Relaxed structures: Fm-3m Ag(110) on C2/c LaNbO4(010)

7 cells of Ag(110) on 3 of LaNbO4(010), with [1-1-1] along [100]; the film is strained by +4.5% and +0.1% in the plane and −1.2% along its normal. The learned potential PET-MAD placed the film on the substrate, for up to three pairs of terminations. DFT then relaxed up to 6 Å on each side of the interface, with the rest of the substrate held and the rest of the film rigid, and the same atoms of each slab alone.

The interface (Ag56La24Nb24O96), relaxed in r2SCAN+rVV10:
200
Lattice="-4.7843 5.5417 0 -10.7935 -5.5417 0 0 0 48" pbc="T T F"
O -10.721 -1.071 7.153
O -5.529 -1.071 7.153
O -12.645 1.091 7.152
O -7.452 1.091 7.152
O -2.26 1.091 7.152
O -5.12 4.471 7.153
La -9.293 -2.765 8.034
La -8.885 2.777 8.034
La -3.693 2.777 8.034
Nb -11.686 0.007 8.262
Nb -6.493 0.007 8.262
Nb -1.3 0.007 8.262
O -10.846 -4.272 9.057
O -12.926 -1.263 9.055
O -7.733 -1.263 9.055
O -2.541 -1.263 9.055
O -10.437 1.27 9.057
O -5.245 1.27 9.057
O -8.33 -4.204 9.866
O -10.25 -1.333 9.867
O -5.057 -1.333 9.867
O -7.922 1.338 9.866
O -2.729 1.338 9.866
O -4.649 4.208 9.867
Nb -14.28 0.003 10.625
Nb -9.087 0.003 10.625
Nb -3.895 0.003 10.625
La -11.886 -2.767 10.953
La -6.694 -2.767 10.953
La -6.285 2.775 10.953
O -10.681 -4.719 11.794
O -13.099 -0.821 11.796
O -7.906 -0.821 11.796
O -2.714 -0.821 11.796
O -10.272 0.822 11.794
O -5.08 0.822 11.794
O -8.114 -3.599 12.834
O -10.468 -1.942 12.834
O -5.276 -1.942 12.834
O -7.706 1.942 12.834
O -2.514 1.942 12.834
O -4.867 3.599 12.834
La -11.683 0 13.7
La -6.491 0 13.7
La -1.298 0 13.7
Nb -9.291 -2.771 14.001
Nb -8.883 2.771 14.001
Nb -3.69 2.771 14.001
O -10.426 -4.08 14.818
O -13.349 -1.461 14.818
O -8.157 -1.461 14.818
O -2.964 -1.461 14.818
O -10.018 1.461 14.818
O -4.825 1.461 14.818
O -10.753 -1.461 15.559
O -5.56 -1.461 15.559
O -12.614 1.461 15.559
O -7.421 1.461 15.559
O -2.229 1.461 15.559
O -5.152 4.08 15.559
Nb -11.887 -2.771 16.376
Nb -6.695 -2.771 16.376
Nb -6.287 2.771 16.376
La -14.28 0 16.677
La -9.087 0 16.677
La -3.894 0 16.677
O -10.711 -3.599 17.543
O -13.064 -1.942 17.543
O -7.872 -1.942 17.543
O -10.302 1.942 17.543
O -5.11 1.942 17.543
O -7.463 3.599 17.543
O -10.507 -0.829 18.568
O -5.314 -0.829 18.568
O -12.86 0.829 18.568
O -7.668 0.829 18.568
O -2.475 0.829 18.568
O -4.906 4.713 18.568
La -9.291 -2.771 19.434
La -8.883 2.771 19.434
La -3.69 2.771 19.434
Nb -11.683 0 19.734
Nb -6.491 0 19.734
Nb -1.298 0 19.734
O -10.957 -4.232 20.552
O -12.818 -1.31 20.552
O -7.625 -1.31 20.552
O -10.549 1.31 20.552
O -5.356 1.31 20.552
O -7.217 4.232 20.552
O -8.361 -4.232 21.292
O -10.222 -1.31 21.292
O -5.029 -1.31 21.292
O -7.952 1.31 21.292
O -2.76 1.31 21.292
O -4.621 4.232 21.292
Nb -14.28 0 22.109
Nb -9.087 0 22.109
Nb -3.894 0 22.109
La -11.887 -2.771 22.41
La -6.695 -2.771 22.41
La -6.287 2.771 22.41
O -10.672 -4.713 23.276
O -13.103 -0.829 23.276
O -7.91 -0.829 23.276
O -2.718 -0.829 23.276
O -10.264 0.829 23.276
O -5.071 0.829 23.276
O -8.125 -3.609 24.313
O -10.458 -1.938 24.322
O -5.266 -1.933 24.31
O -7.719 1.937 24.318
O -2.531 1.938 24.316
O -4.852 3.603 24.318
La -11.681 -0.003 25.166
La -6.496 0 25.164
La -1.299 -0.001 25.168
Nb -9.288 -2.78 25.496
Nb -8.889 2.777 25.493
Nb -3.692 2.768 25.496
O -10.507 -4.066 26.259
O -13.267 -1.493 26.281
O -8.087 -1.477 26.267
O -2.883 -1.48 26.258
O -10.095 1.477 26.265
O -4.912 1.489 26.28
O -7.995 -4.041 27.044
O -5.396 -1.502 27.039
O -2.369 1.456 27.041
O -5.019 4.08 27.047
O -10.628 -1.49 27.064
O -7.556 1.487 27.053
Nb -11.872 -2.816 27.77
Nb -6.692 -2.774 27.786
Nb -6.314 2.81 27.765
La -9.088 -0.002 28.14
La -14.233 -0.047 28.17
La -3.947 0.042 28.171
O -10.899 -3.862 28.93
O -7.524 -1.632 28.95
O -10.637 1.638 28.949
O -7.294 3.845 28.93
O -12.86 -1.855 28.978
O -5.34 1.833 28.973
Ag -6.258 -0.868 31.027
Ag -11.993 0.783 31.031
Ag -10.117 -3.961 31.128
Ag -3.347 -1.668 31.12
Ag -2.303 2.352 31.076
Ag -5.15 3.105 31.082
Ag -9.135 -0.046 31.27
Ag -14.002 -0.788 32.336
Ag -4.25 0.699 32.329
Ag -8.19 -2.438 32.445
Ag -11.121 -1.615 32.426
Ag -1.337 -0.042 32.358
Ag -7.137 1.526 32.419
Ag -10.062 2.354 32.443
Ag -6.223 -0.824 33.833
Ag -12.031 0.739 33.837
Ag -2.297 2.326 33.824
Ag -5.168 3.128 33.825
Ag -10.187 -3.992 33.873
Ag -3.283 -1.636 33.868
Ag -9.127 -0.044 33.949
Ag -14.004 -0.837 35.239
Ag -1.34 -0.043 35.246
Ag -4.253 0.749 35.237
Ag -8.18 -2.432 35.265
Ag -11.127 -1.631 35.262
Ag -7.13 1.543 35.261
Ag -10.075 2.346 35.264
Ag -10.162 -4.002 36.679
Ag -3.31 -1.627 36.679
Ag -6.219 -0.835 36.679
Ag -9.128 -0.044 36.679
Ag -12.037 0.748 36.679
Ag -2.277 2.331 36.679
Ag -5.186 3.123 36.679
Ag -8.188 -2.42 38.076
Ag -11.097 -1.628 38.076
Ag -14.006 -0.837 38.076
Ag -1.337 -0.045 38.076
Ag -4.245 0.747 38.076
Ag -7.154 1.538 38.076
Ag -10.063 2.33 38.076
Ag -10.159 -4.005 39.568
Ag -3.308 -1.63 39.568
Ag -6.217 -0.838 39.568
Ag -9.126 -0.046 39.568
Ag -12.035 0.745 39.568
Ag -2.275 2.329 39.568
Ag -5.183 3.121 39.568
Ag -8.192 -2.421 40.846
Ag -11.1 -1.63 40.846
Ag -14.009 -0.838 40.846
Ag -1.34 -0.046 40.846
Ag -4.249 0.745 40.846
Ag -7.158 1.537 40.846
Ag -10.067 2.329 40.846

The strained slab of Fm-3m Ag(110) alone (Ag56), relaxed in r2SCAN+rVV10:
56
Lattice="-4.7843 5.5417 0 -10.7935 -5.5417 0 0 0 23.04" pbc="T T F"
Ag -10.17 -4.007 6.636
Ag -3.321 -1.625 6.635
Ag -6.231 -0.836 6.635
Ag -9.139 -0.057 6.636
Ag -12.042 0.735 6.635
Ag -2.29 2.324 6.639
Ag -5.196 3.119 6.637
Ag -8.193 -2.43 7.91
Ag -11.107 -1.638 7.915
Ag -14.015 -0.84 7.913
Ag -1.346 -0.048 7.914
Ag -4.26 0.744 7.914
Ag -7.167 1.538 7.911
Ag -10.07 2.324 7.906
Ag -10.169 -4.006 9.413
Ag -3.32 -1.632 9.412
Ag -6.227 -0.842 9.412
Ag -9.135 -0.048 9.41
Ag -12.045 0.746 9.413
Ag -2.286 2.323 9.415
Ag -5.194 3.12 9.412
Ag -8.201 -2.421 10.802
Ag -11.106 -1.629 10.802
Ag -14.016 -0.842 10.801
Ag -1.35 -0.048 10.801
Ag -4.258 0.743 10.801
Ag -7.164 1.534 10.8
Ag -10.073 2.325 10.8
Ag -10.17 -4.007 12.238
Ag -3.319 -1.632 12.238
Ag -6.228 -0.841 12.238
Ag -9.137 -0.049 12.238
Ag -12.046 0.743 12.238
Ag -2.286 2.326 12.238
Ag -5.194 3.118 12.238
Ag -8.196 -2.425 13.635
Ag -11.105 -1.634 13.635
Ag -14.014 -0.842 13.635
Ag -1.345 -0.05 13.635
Ag -4.254 0.741 13.635
Ag -7.163 1.533 13.635
Ag -10.072 2.325 13.635
Ag -10.168 -4.01 15.126
Ag -3.317 -1.635 15.126
Ag -6.226 -0.843 15.126
Ag -9.134 -0.051 15.126
Ag -12.043 0.74 15.126
Ag -2.283 2.324 15.126
Ag -5.192 3.115 15.126
Ag -8.2 -2.426 16.405
Ag -11.109 -1.635 16.405
Ag -14.018 -0.843 16.405
Ag -1.349 -0.051 16.405
Ag -4.258 0.74 16.405
Ag -7.167 1.532 16.405
Ag -10.076 2.324 16.405
